Relaxed structures from a DFT study of a regular O atom near the interface of amorphous Al2O3 on amorphous In3GaZn2O8

They can include metastable forms and reference structures, such as a clean host or a free molecule. Learned potentials proposed many of the starting structures, and made any amorphous part.

A reaction's end (Al52Ga10HIn30O158Zn20, charge +1), relaxed in r2SCAN:
271
Lattice="11 0 0 0 11 0 0 0 26.1985" pbc="T T T"
O 0.34 10.19 0.204
O 7.528 9.514 0.258
In 8.26 3.53 0.361
In 2.519 3.839 0.545
O 5.558 7.184 0.588
Zn 6.864 0.254 0.838
Zn 3.539 0.46 0.766
O 9.245 5.229 0.914
Ga 5.708 5.287 1.014
In 3.502 7.538 1.085
O 1.363 7.862 1.147
In 9.402 9.255 1.076
O 5.96 3.218 1.159
In 0.072 6.188 1.269
O 3.836 5.273 1.414
Zn 0.022 2.547 1.553
O 3.267 9.785 1.724
O 9.167 2.315 1.776
O 3.27 2.14 1.907
Zn 1.332 9.796 1.968
O 1.018 4.116 2.133
O 9.399 7.589 2.361
O 5.851 0.198 2.495
O 0.826 0.922 2.556
Zn 8.455 5.789 2.605
O 8.839 10.633 2.613
O 6.534 5.66 2.687
In 5.302 2.201 2.823
O 3.978 7.362 3.149
Zn 4.034 5.222 3.406
Ga 10.335 0.226 3.492
Ga 2.312 1.65 3.461
O 0.581 6.676 3.503
In 4.293 9.6 3.536
Zn 8.861 2.741 3.61
O 0.215 9.548 3.648
O 9.42 4.558 3.926
O 7.133 2.072 4.037
In 0.648 4.653 4.108
Ga 10.157 7.833 4.054
O 6.135 9.023 4.218
In 7.275 10.79 4.226
O 3.534 0.5 4.261
O 4.609 3.568 4.257
Zn 2.337 7.246 4.25
In 6.309 6.958 4.409
O 10.032 1.478 4.811
O 1.677 2.791 4.758
O 2.595 5.402 4.827
O 8.477 7.118 4.921
O 2.861 8.879 5.186
Zn 1.083 9.517 5.441
O 6.733 5.048 5.559
O 8.816 10 5.552
In 6.208 2.888 5.708
In 8.841 5.138 5.895
O 10.807 8.001 5.854
O 6.305 0.544 6.028
O 4.881 6.936 5.972
Zn 4.247 0.461 6.057
In 3.094 3.896 6.138
O 0.024 4.742 6.15
Zn 0.425 2.709 6.272
O 4.388 2.323 6.627
In 9.767 0.408 6.704
In 8.828 8.251 6.808
Zn 0.358 6.458 7.022
O 0.698 10.576 6.995
Zn 5.649 5.68 7.137
In 3.782 8.247 7.051
O 7.679 3.503 7.249
O 10.095 2.263 7.592
O 9.374 6.3 7.624
O 4.252 10.243 7.587
O 1.892 2.891 7.666
H 7.17 4.2 7.733
O 7.037 8.579 7.738
O 1.719 7.656 7.828
O 4.145 4.637 7.997
In 6.436 10.637 7.965
Ga 0.84 9.305 8.305
O 8.481 0.193 8.401
In 3.941 2.487 8.669
O 6.641 5.598 8.792
O 6.084 1.645 8.897
In 8.185 2.268 8.865
O 10.114 8.946 8.889
O 4.3 7.833 9.109
In 0.373 2.905 9.222
Zn 8.626 5.451 9.245
In 6.54 7.787 9.623
O 9.38 3.749 9.848
Zn 2.274 7.386 9.799
O 1.867 9.511 9.824
In 4.017 9.956 9.846
O 3.35 0.97 9.961
In 4.749 5.229 9.995
O 6.127 9.891 10.039
O 10.922 1.039 10.123
In 9.288 10.801 10.329
O 1.875 3.634 10.417
O 8.491 7.033 10.434
Ga 10.142 7.832 10.416
Zn 1.597 0.316 10.641
O 4.643 3.231 10.629
O 0.542 6.717 10.598
O 8.041 1.452 10.928
Zn 5.979 1.643 10.859
O 3.187 6.254 11.09
O 5.962 6.423 11.243
Ga 3.07 2.683 11.585
O 9.913 9.303 11.602
In 1.444 5.206 11.891
In 9.125 2.881 12.012
O 3.747 9.476 11.988
Zn 7.78 6.368 12.196
O 2.104 1.236 12.278
In 4.509 7.426 12.346
O 10.84 3.881 12.458
O 5.346 1.191 12.616
O 7.906 4.488 12.639
O 6.239 8.535 12.783
Zn 5.537 10.301 12.771
O 2.94 3.995 12.867
O 10.03 1.274 13.274
Ga 9.925 8.825 13.387
Ga 0.851 1.384 13.588
O 8.68 7.456 13.582
In 2.465 9.404 13.643
O 0.643 8.297 13.761
O 0.914 5.585 14.043
O 3.381 7.48 14.021
Ga 5.921 1.928 14.197
Al 10.952 4.151 14.188
O 5.674 3.776 14.278
Al 7.484 4.152 14.319
O 7.744 2.338 14.391
Zn 3.856 4.396 14.412
In 7.14 8.525 14.634
O 1.33 10.895 14.56
O 6.37 10.513 14.669
O 0.921 2.8 14.753
O 9.398 9.849 14.856
Al 0.761 7.019 14.976
O 9.434 4.43 15.065
In 9.165 1.01 15.227
O 7.252 5.631 15.382
O 3.082 9.357 15.72
O 5.251 1.545 15.942
O 4.047 5.732 15.902
Al 8.95 5.938 15.946
O 10.214 7.204 15.882
Al 3.643 7.607 15.864
O 5.618 7.656 15.957
O 1.928 6.859 16.247
Al 6.147 0.048 16.317
O 3.002 3.492 16.287
Al 1.828 10.485 16.263
Al 5.754 5.829 16.419
Al 9.772 8.903 16.357
Al 1.22 2.604 16.527
O 10.378 2.029 16.716
Al 2.374 5.161 16.697
O 8.078 8.421 16.655
O 7.835 0.367 16.809
O 2.051 1.101 16.877
O 0.291 9.688 16.943
Al 4.536 2.841 16.962
O 0.634 4.3 17.021
O 5.714 4.16 17.256
Al 9.765 3.576 17.379
O 5.496 9.825 17.4
O 8.876 5.157 17.542
Al 6.524 8.25 17.509
O 8.027 2.873 17.817
O 3.855 7.734 17.867
O 6.602 6.393 17.986
Al 7.256 4.444 18.126
O 2.585 10.23 18.227
Al 7.903 1.222 18.354
O 2.537 5.289 18.449
Al 4.084 9.388 18.352
O 4.18 1.999 18.451
Al 2.519 1.107 18.712
Al 0.83 9.612 18.682
O 1.413 2.57 18.773
Al 2.695 6.953 18.942
Al 1.094 4.37 19.084
O 6.452 0.607 19.181
O 10.18 3.501 19.191
O 1.312 7.991 19.175
O 6.814 8.551 19.259
O 10.139 9.1 19.282
O 9.31 0.887 19.376
O 0.78 0.217 19.543
Al 10.866 1.855 19.515
O 0.03 5.752 19.482
Al 7.199 6.822 19.699
O 7.484 4.734 19.884
Al 10.647 7.444 19.924
Al 5.034 1.54 19.963
Al 9.415 5.049 19.971
O 8.908 6.819 20.035
O 4.519 9.371 20.143
Al 6.362 10.001 20.302
Al 9.452 10.358 20.273
O 3.317 0.876 20.416
O 3.427 6.798 20.537
O 1.841 4.315 20.877
O 5.917 6.411 20.871
O 5.86 2.846 20.953
O 7.949 10.23 21.093
O 0.418 1.926 21.255
Al 6.092 4.656 21.299
Al 4.814 7.784 21.29
Al 0.933 0.215 21.442
O 5.53 0.366 21.404
O 2.035 9.838 21.549
Al 3.759 10.467 21.504
Al 2.929 5.513 21.621
O 0.112 7.45 21.646
O 9.758 4.698 21.69
O 10.392 10.432 21.74
O 6.158 8.794 21.977
Al 1.365 3.108 22.068
O 4.348 4.599 22.196
Al 6.432 1.69 22.269
Al 1.674 8.177 22.39
Al 0.116 5.78 22.543
O 8.115 2.209 22.637
O 3.616 8.33 22.565
Al 7.544 9.566 22.675
O 7.141 4.825 22.812
O 1.898 6.341 22.781
Al 8.701 3.933 22.877
O 2.758 2.424 22.973
O 0.647 4.079 23.288
O 3.937 10.924 23.328
O 0.973 0.456 23.438
Al 10.445 10.043 23.44
Al 4.123 3.417 23.493
O 8.979 8.915 23.5
O 7.019 0.08 23.608
O 5.559 2.382 23.684
Al 2.61 0.897 23.875
O 0.731 8.845 23.867
O 10.051 5.94 23.966
O 5.012 6.474 24.051
Al 8.405 1.4 24.236
Al 6.545 5.765 24.217
Al 4.137 7.937 24.189
Al 5.375 10.819 24.369
O 9.241 3.431 24.531
Al 9.288 7.406 24.467
O 9.784 0.352 24.57
O 7.574 7.104 24.84
O 5.389 9.112 24.804
Al 10.931 4.111 24.879
Al 0.461 0.759 25.34
O 3.992 3.439 25.274
O 2.82 8.122 25.333
O 2.281 0.794 25.562
Al 5.654 2.621 25.598
O 6.547 4.601 25.558
Al 1.029 8.52 25.623
O 7.422 1.795 25.67
O 5.145 0.789 25.847
O 0.343 2.504 25.802
Al 6.552 8.219 25.806
O 1.026 5.107 25.879
O 10.262 7.866 25.865

A reaction's end (Al52Ga10HIn30O158Zn20, charge +1), relaxed in r2SCAN:
271
Lattice="11 0 0 0 11 0 0 0 26.1985" pbc="T T T"
O 0.346 10.157 0.201
O 7.535 9.498 0.254
In 8.262 3.503 0.393
In 2.535 3.82 0.553
O 5.569 7.171 0.601
Zn 6.867 0.237 0.825
Zn 3.567 0.425 0.761
O 9.239 5.202 0.942
Ga 5.73 5.276 1.023
In 3.506 7.51 1.079
O 1.362 7.825 1.142
In 9.404 9.216 1.075
O 5.986 3.201 1.165
In 0.072 6.153 1.279
O 3.854 5.254 1.406
Zn 0.042 2.526 1.559
O 3.279 9.752 1.719
O 9.193 2.276 1.784
O 3.312 2.111 1.894
Zn 1.346 9.755 1.958
O 1.038 4.09 2.141
O 9.406 7.559 2.371
O 5.849 0.162 2.481
O 0.852 0.889 2.54
O 8.859 10.595 2.604
O 6.542 5.634 2.709
Zn 8.472 5.748 2.652
In 5.337 2.184 2.839
O 3.972 7.335 3.143
Ga 2.356 1.592 3.425
Zn 4.068 5.207 3.395
Ga 10.362 0.184 3.47
O 0.586 6.637 3.506
In 4.307 9.552 3.534
Zn 8.895 2.692 3.628
O 0.242 9.51 3.642
O 9.454 4.507 3.943
O 7.164 2 4.009
In 0.673 4.618 4.127
Ga 10.168 7.796 4.061
Zn 2.333 7.223 4.237
O 6.147 8.962 4.215
In 7.279 10.733 4.192
O 3.547 0.446 4.264
O 4.672 3.571 4.263
In 6.335 6.897 4.461
O 1.796 2.776 4.709
O 10.083 1.413 4.809
O 2.621 5.39 4.82
O 8.498 7.04 4.929
O 2.886 8.831 5.2
Zn 1.111 9.488 5.435
O 8.802 9.923 5.526
O 6.773 4.965 5.618
In 6.348 2.809 5.75
In 8.873 5.028 5.942
O 10.826 7.974 5.852
O 6.322 0.483 6.011
O 4.948 6.854 6.047
Zn 4.272 0.455 6.055
In 3.243 3.918 6.102
Zn 0.679 2.583 6.222
O 0.085 4.676 6.177
O 4.468 2.316 6.63
In 9.723 0.344 6.664
In 8.836 8.183 6.797
O 8.113 3.16 6.938
Zn 0.397 6.419 7.003
O 0.682 10.581 6.963
In 3.822 8.2 7.055
H 9.466 2.736 7.151
Zn 5.777 5.561 7.197
O 10.3 2.225 7.485
O 9.412 6.269 7.626
O 4.268 10.218 7.576
O 1.967 2.889 7.691
O 1.725 7.657 7.825
O 7.086 8.584 7.771
O 4.181 4.629 8.024
In 6.452 10.617 7.951
Ga 0.84 9.308 8.278
O 8.461 0.361 8.369
In 3.919 2.51 8.673
O 5.991 1.648 8.908
In 7.927 2.417 8.893
O 6.635 5.652 8.894
O 10.098 8.998 8.862
O 4.305 7.848 9.134
In 0.394 2.961 9.237
Zn 8.593 5.47 9.224
In 6.54 7.801 9.653
O 9.361 3.733 9.755
Zn 2.267 7.416 9.798
O 1.856 9.537 9.8
In 4.016 9.964 9.829
O 3.361 0.973 9.964
In 4.747 5.255 10.027
O 6.135 9.921 10.025
O 10.931 1.089 10.085
In 9.271 10.884 10.275
O 1.883 3.7 10.417
O 8.499 7.053 10.437
Ga 10.127 7.892 10.401
Zn 1.598 0.339 10.619
O 0.529 6.778 10.603
O 4.627 3.25 10.658
O 7.976 1.498 10.919
Zn 5.897 1.628 10.896
O 3.175 6.288 11.095
O 5.951 6.445 11.302
Ga 3.051 2.734 11.608
O 9.886 9.378 11.572
In 1.427 5.266 11.89
In 9.101 2.886 12.007
O 3.717 9.503 11.985
Zn 7.784 6.382 12.194
O 2.073 1.282 12.257
O 10.818 3.901 12.412
In 4.491 7.459 12.36
O 7.885 4.495 12.613
O 5.279 1.216 12.657
O 6.207 8.588 12.794
Zn 5.486 10.334 12.814
O 2.909 4.044 12.883
O 10.009 1.294 13.259
Ga 9.901 8.877 13.356
Ga 0.83 1.406 13.575
O 8.663 7.503 13.557
In 2.439 9.425 13.64
O 0.614 8.334 13.749
O 0.865 5.623 14.011
O 3.348 7.497 14.023
Al 10.924 4.175 14.146
Ga 5.902 1.954 14.219
O 5.664 3.803 14.28
Al 7.477 4.177 14.303
O 7.727 2.358 14.382
Zn 3.852 4.431 14.413
In 7.126 8.553 14.632
O 1.321 10.93 14.557
O 0.898 2.833 14.728
O 6.361 10.545 14.685
O 9.386 9.879 14.846
O 9.406 4.462 15.009
Al 0.737 7.047 14.96
In 9.141 1.029 15.221
O 7.239 5.66 15.367
O 3.06 9.376 15.717
O 4.034 5.754 15.909
Al 8.941 5.946 15.929
O 10.191 7.224 15.87
Al 3.621 7.624 15.865
O 5.24 1.568 15.96
O 5.603 7.678 15.956
O 1.902 6.866 16.232
Al 6.137 0.071 16.335
O 2.987 3.51 16.28
Al 9.758 8.925 16.345
Al 1.813 10.509 16.263
Al 5.745 5.851 16.413
Al 1.202 2.625 16.498
O 8.062 8.456 16.649
O 10.363 2.05 16.693
Al 2.355 5.177 16.698
O 7.827 0.386 16.816
O 2.031 1.127 16.879
O 0.278 9.706 16.939
Al 4.52 2.866 16.97
O 0.621 4.305 17.025
O 5.706 4.18 17.252
Al 9.758 3.577 17.401
O 5.481 9.839 17.405
O 8.869 5.157 17.519
Al 6.515 8.268 17.507
O 8.018 2.882 17.828
O 3.833 7.749 17.863
O 6.601 6.409 17.98
Al 7.249 4.457 18.12
O 2.573 10.251 18.222
Al 7.897 1.232 18.363
O 2.527 5.3 18.448
Al 4.068 9.402 18.354
O 4.169 2.025 18.459
Al 2.51 1.126 18.716
Al 0.819 9.622 18.68
O 1.402 2.579 18.799
Al 2.686 6.962 18.947
Al 1.091 4.376 19.092
O 6.442 0.616 19.177
O 10.169 3.505 19.201
O 1.306 8.002 19.173
O 6.806 8.56 19.258
O 10.132 9.105 19.282
O 9.306 0.896 19.382
Al 10.862 1.862 19.538
O 0.022 5.757 19.477
O 0.769 0.22 19.555
Al 7.195 6.83 19.698
O 7.481 4.748 19.879
Al 10.643 7.45 19.924
Al 5.031 1.553 19.967
Al 9.41 5.056 19.98
O 8.903 6.826 20.039
O 4.51 9.377 20.143
Al 6.356 10.009 20.302
Al 9.453 10.365 20.275
O 3.314 0.885 20.415
O 3.421 6.8 20.539
O 1.837 4.321 20.884
O 5.914 6.415 20.872
O 5.868 2.851 20.956
O 7.946 10.234 21.088
O 0.414 1.924 21.274
Al 6.096 4.66 21.303
Al 4.809 7.789 21.288
O 5.528 0.374 21.4
Al 0.93 0.211 21.456
Al 3.758 10.478 21.501
Al 2.929 5.515 21.628
O 0.117 7.446 21.643
O 2.038 9.836 21.552
O 9.764 4.692 21.688
O 10.388 10.427 21.746
O 6.152 8.802 21.974
Al 1.371 3.107 22.074
O 4.348 4.599 22.198
Al 6.444 1.69 22.273
Al 1.676 8.173 22.392
Al 0.115 5.774 22.548
O 8.126 2.217 22.639
O 3.614 8.316 22.569
Al 7.543 9.569 22.671
O 7.147 4.828 22.815
O 1.895 6.336 22.79
Al 8.714 3.946 22.892
O 2.763 2.422 22.98
O 0.645 4.071 23.295
O 3.943 10.92 23.323
O 0.983 0.446 23.441
Al 10.438 10.028 23.444
Al 4.13 3.415 23.497
O 8.972 8.906 23.497
O 7.021 0.081 23.599
O 5.569 2.387 23.684
Al 2.619 0.891 23.881
O 10.017 5.924 23.946
O 0.727 8.833 23.867
O 5.008 6.459 24.066
Al 8.434 1.421 24.24
Al 6.544 5.754 24.226
Al 4.137 7.924 24.191
Al 5.384 10.808 24.36
O 9.252 3.399 24.541
Al 9.278 7.394 24.46
O 9.792 0.34 24.572
O 7.569 7.095 24.843
O 5.387 9.101 24.806
Al 10.948 4.056 24.891
Al 0.475 0.725 25.345
O 3.999 3.424 25.278
O 2.818 8.103 25.332
O 2.295 0.763 25.566
Al 5.667 2.613 25.598
O 6.555 4.587 25.563
Al 1.027 8.492 25.621
O 7.433 1.782 25.672
O 5.158 0.779 25.836
O 0.359 2.469 25.806
Al 6.551 8.209 25.809
O 1.022 5.074 25.885
O 10.26 7.838 25.858

A reaction's end (Al52Ga10HIn30O158Zn20, charge +1), relaxed in r2SCAN:
271
Lattice="11 0 0 0 11 0 0 0 26.1985" pbc="T T T"
O 0.334 10.172 0.21
O 7.523 9.508 0.26
In 8.247 3.522 0.382
In 2.522 3.841 0.556
O 5.549 7.183 0.586
Zn 6.852 0.245 0.838
Zn 3.539 0.454 0.773
O 9.237 5.216 0.937
Ga 5.711 5.288 1.014
In 3.497 7.534 1.094
In 9.389 9.225 1.091
O 5.958 3.215 1.16
O 1.355 7.843 1.152
In 0.066 6.172 1.286
O 3.837 5.276 1.413
Zn 0.018 2.568 1.563
O 3.259 9.776 1.73
O 9.169 2.314 1.796
O 3.266 2.144 1.905
Zn 1.326 9.776 1.972
O 1.012 4.137 2.151
O 9.4 7.57 2.389
O 5.825 0.199 2.485
O 0.823 0.929 2.539
Zn 8.46 5.761 2.643
O 8.833 10.622 2.606
O 6.533 5.656 2.686
In 5.303 2.206 2.835
O 3.973 7.359 3.162
Zn 4.054 5.233 3.406
Ga 10.334 0.229 3.464
Ga 2.303 1.648 3.453
O 0.586 6.686 3.538
In 4.299 9.598 3.539
Zn 8.858 2.739 3.635
O 0.21 9.551 3.651
O 7.126 2.051 4.025
O 9.417 4.551 3.972
In 0.643 4.666 4.136
Ga 10.149 7.822 4.093
O 6.162 9.005 4.145
In 7.275 10.781 4.211
O 3.506 0.491 4.262
O 4.614 3.576 4.26
Zn 2.341 7.257 4.274
In 6.337 6.96 4.422
O 10.029 1.458 4.797
O 1.681 2.796 4.754
O 2.619 5.418 4.844
O 8.495 7.103 4.968
O 2.882 8.885 5.214
Zn 1.098 9.531 5.429
O 6.69 5.095 5.556
O 8.781 9.984 5.583
In 6.274 2.887 5.735
O 10.818 8.031 5.885
Zn 4.236 0.479 6.047
O 6.266 0.486 5.994
In 8.813 5.05 5.978
In 3.134 3.884 6.099
O 4.984 7.062 6.066
O 0.048 4.742 6.184
Zn 0.479 2.719 6.296
O 4.43 2.341 6.622
In 9.777 0.411 6.675
In 8.806 8.245 6.837
O 7.823 3.403 7.048
Zn 0.371 6.474 7.013
O 0.719 10.593 6.987
Zn 5.647 5.669 7.125
In 3.79 8.296 7.105
O 10.224 2.204 7.63
O 9.396 6.322 7.641
O 4.243 10.302 7.629
O 1.97 2.917 7.672
O 1.739 7.677 7.86
O 7.074 8.612 7.904
O 4.169 4.695 8.014
In 6.442 10.693 7.955
H 6.968 4.421 8.223
Ga 0.844 9.326 8.294
O 8.487 0.234 8.373
In 3.978 2.502 8.658
O 6.099 1.702 8.85
In 8.224 2.345 8.758
O 6.766 5.213 8.784
O 10.122 8.99 8.902
In 0.44 2.911 9.229
O 4.34 7.928 9.186
Zn 8.757 5.489 9.279
O 9.453 3.766 9.824
Zn 2.257 7.438 9.831
In 6.549 8.031 9.836
O 1.848 9.545 9.838
In 3.987 10.038 9.859
O 3.31 1.037 9.987
In 4.698 5.222 10.007
O 6.105 10.094 10.12
O 10.924 1.107 10.222
In 9.301 10.854 10.29
O 1.915 3.67 10.424
O 8.482 7.076 10.427
Ga 10.145 7.884 10.428
O 4.67 3.234 10.629
O 0.526 6.747 10.623
Zn 1.575 0.323 10.693
Zn 6.034 1.643 10.825
O 8.06 1.507 10.861
O 3.175 6.284 11.097
O 5.971 6.429 11.137
Ga 3.096 2.67 11.576
O 9.888 9.351 11.601
In 1.452 5.213 11.9
In 9.166 2.889 11.955
O 3.754 9.494 11.997
Zn 7.816 6.344 12.173
O 2.126 1.239 12.314
In 4.51 7.435 12.321
O 10.854 3.897 12.453
O 5.37 1.21 12.592
O 7.917 4.482 12.609
O 6.278 8.523 12.674
Zn 5.555 10.313 12.739
O 2.965 4.002 12.852
O 10.03 1.299 13.275
Ga 9.931 8.851 13.38
Ga 0.851 1.386 13.6
O 8.689 7.467 13.552
In 2.471 9.414 13.648
O 0.647 8.298 13.745
O 0.926 5.585 14.047
O 3.41 7.488 14.011
Ga 5.907 1.978 14.165
Al 10.953 4.155 14.184
O 5.683 3.82 14.255
Al 7.51 4.162 14.302
O 7.73 2.347 14.396
Zn 3.853 4.413 14.408
In 7.126 8.484 14.594
O 6.342 10.443 14.641
O 1.315 10.89 14.566
O 0.923 2.808 14.755
O 9.401 9.86 14.85
O 9.423 4.447 15.027
Al 0.758 7.024 14.97
In 9.157 1.021 15.217
O 7.257 5.652 15.358
O 3.075 9.353 15.717
O 5.241 1.539 15.899
O 4.045 5.732 15.904
Al 8.951 5.939 15.942
O 10.211 7.206 15.869
Al 3.644 7.605 15.863
O 5.615 7.652 15.939
O 1.928 6.86 16.237
Al 6.132 0.032 16.273
O 3.001 3.492 16.284
Al 9.764 8.906 16.347
Al 1.82 10.48 16.268
Al 5.758 5.821 16.403
Al 1.217 2.606 16.528
O 8.072 8.413 16.633
O 10.373 2.03 16.708
Al 2.369 5.161 16.696
O 7.813 0.367 16.782
O 2.047 1.1 16.874
Al 4.536 2.829 16.945
O 0.284 9.683 16.944
O 0.628 4.299 17.02
O 5.721 4.147 17.231
Al 9.761 3.563 17.396
O 5.49 9.823 17.383
O 8.87 5.142 17.526
Al 6.522 8.25 17.494
O 8.025 2.86 17.823
O 3.855 7.733 17.862
O 6.598 6.387 17.972
Al 7.251 4.431 18.12
O 2.581 10.226 18.22
Al 7.894 1.203 18.34
Al 4.085 9.388 18.348
O 4.187 1.988 18.437
O 2.532 5.289 18.447
Al 2.519 1.103 18.709
Al 0.826 9.605 18.683
O 1.409 2.566 18.77
Al 2.697 6.952 18.942
Al 1.093 4.367 19.088
O 6.451 0.593 19.178
O 10.176 3.492 19.197
O 1.31 7.984 19.171
O 6.809 8.547 19.246
O 10.137 9.092 19.284
O 9.308 0.872 19.36
O 0.779 0.211 19.544
Al 10.863 1.845 19.517
O 0.022 5.745 19.478
Al 7.192 6.816 19.689
O 7.479 4.731 19.876
Al 10.643 7.437 19.923
Al 5.038 1.534 19.958
Al 9.409 5.043 19.977
O 8.901 6.813 20.029
O 4.514 9.366 20.14
Al 6.358 9.993 20.301
Al 9.448 10.351 20.272
O 3.32 0.875 20.406
O 3.422 6.793 20.539
O 5.861 2.84 20.95
O 1.835 4.31 20.878
O 5.912 6.405 20.864
O 7.945 10.223 21.09
O 0.415 1.919 21.255
Al 6.088 4.651 21.299
Al 4.809 7.778 21.294
Al 0.927 0.208 21.448
O 5.527 0.362 21.401
O 2.034 9.833 21.547
Al 3.757 10.468 21.5
Al 2.923 5.508 21.624
O 0.11 7.443 21.643
O 9.754 4.691 21.691
O 10.386 10.426 21.741
O 6.155 8.79 21.971
Al 1.359 3.103 22.072
O 4.342 4.592 22.195
Al 6.432 1.684 22.273
Al 1.67 8.172 22.393
Al 0.109 5.776 22.549
O 8.114 2.211 22.641
O 3.609 8.322 22.567
Al 7.538 9.566 22.676
O 7.138 4.824 22.811
O 1.891 6.334 22.785
Al 8.7 3.937 22.887
O 2.751 2.419 22.977
O 0.637 4.071 23.292
O 3.932 10.922 23.323
O 0.969 0.446 23.437
Al 10.439 10.04 23.444
Al 4.118 3.412 23.495
O 8.972 8.914 23.502
O 7.012 0.081 23.604
O 5.556 2.381 23.684
Al 2.604 0.89 23.879
O 0.722 8.836 23.869
O 10.028 5.936 23.957
O 5.005 6.47 24.046
Al 8.411 1.411 24.243
Al 6.539 5.762 24.218
Al 4.13 7.932 24.194
Al 5.37 10.818 24.366
O 9.237 3.417 24.539
Al 9.278 7.404 24.468
O 9.782 0.349 24.574
O 7.564 7.103 24.841
O 5.382 9.11 24.801
Al 10.932 4.082 24.889
O 3.986 3.435 25.275
O 2.812 8.114 25.337
Al 0.458 0.743 25.356
O 2.278 0.777 25.566
Al 5.65 2.618 25.6
O 6.544 4.598 25.558
Al 1.02 8.508 25.628
O 7.418 1.79 25.675
O 5.138 0.787 25.843
O 0.34 2.488 25.812
Al 6.544 8.218 25.807
O 1.016 5.091 25.884
O 10.252 7.853 25.87
